CsAuS2 (P4/mbm)

This crystal was built from RbAuS2 (P4/mbm; itself a constructed crystal) by replacing Rb by Cs.

Method
Structure relaxed by HSE06 in the program VASP. Also run on that structure: HLE17 (VASP). Relaxed separately: r2SCAN (VASP) and the machine-learned potential PET-MAD-S 1.6.

Computing times, on virtual CPUs of a shared Intel Xeon server
Method | k-points | One run
HSE06 (VASP) | 2×2×4 | 5.6 min on 2 CPUs
r2SCAN (VASP) | 4×4×8 | 3.4 min on 1 CPU
HLE17 (VASP) | 4×4×8 | 4.1 min on 1 CPU
r2SCAN+rVV10 (VASP) | 4×4×8 | 3.6 min on 2 CPUs
DD-r2SCANH (VASP) | 2×2×4 | 1.9 min on 6 CPUs
PET-MAD-S 1.6 | n/a | under 1 s on 1 CPU
One run is the wall time to compute the 8-atom cell from scratch, at fixed geometry with those k-points, plus any analysis of its bands, orbitals and charges, which differs between methods. One run of DD-r2SCANH (VASP) leaves out the run for its permittivity. Semilocal runs correct the energies, forces and stresses of HSE06 (VASP) for a coarse k-mesh, and a single run's time leaves them out.

The formation energy's elemental references include the S8 molecule. HLE17 is the meta-GGA TPSS with its exchange raised by a quarter and its correlation halved, for band gaps. The HSE06 k-mesh is coarse, which can put its gap about 0.05 eV off.

Structure
{"space_group": "P4/mbm (No. 127)", "abc_angstrom": [8.189, 8.189, 3.583], "angles": [90, 90, 90], "sites": [["S", "4h", 0.3673, 0.1327, 0.5], ["Cs", "2a", 0, 0, 0], ["Au", "2d", 0, 0.5, 0]]}

Au has 4 S at 2.36 Å.

Properties
Property | Method and value
Band gap (eV) | HSE06 gives 2.13, r2SCAN gives 1.26, HLE17 gives 1.47
Formation energy (eV/atom) | HSE06 gives −0.607, r2SCAN gives −0.724, PET-MAD-S 1.6 gives −0.735
Volume per atom (Å³) | HSE06 gives 30.04, r2SCAN gives 29.57, PET-MAD-S 1.6 gives 29.50
Bulk modulus (GPa) | HSE06 gives 24, r2SCAN gives 26, PET-MAD-S 1.6 gives 28
Harmonic-mean electron mass (m_e) | r2SCAN gives 0.613, HLE17 gives 0.827
Harmonic-mean hole mass (m_e) | r2SCAN gives 1.17
Shear modulus (GPa) | HSE06 gives 12, r2SCAN gives 13, PET-MAD-S 1.6 gives 14
Debye temperature from elasticity (K) | HSE06 gives 159, r2SCAN gives 166, PET-MAD-S 1.6 gives 170

In HSE06 the gap is indirect; the valence edge is mainly S p and Au d. Local-orbital LDA in the program SIESTA disagrees on the volume per atom, giving 26.70 Å³.

Stability
At 0 K, PBEsol in the program GPAW finds no imaginary vibration at the zone centre.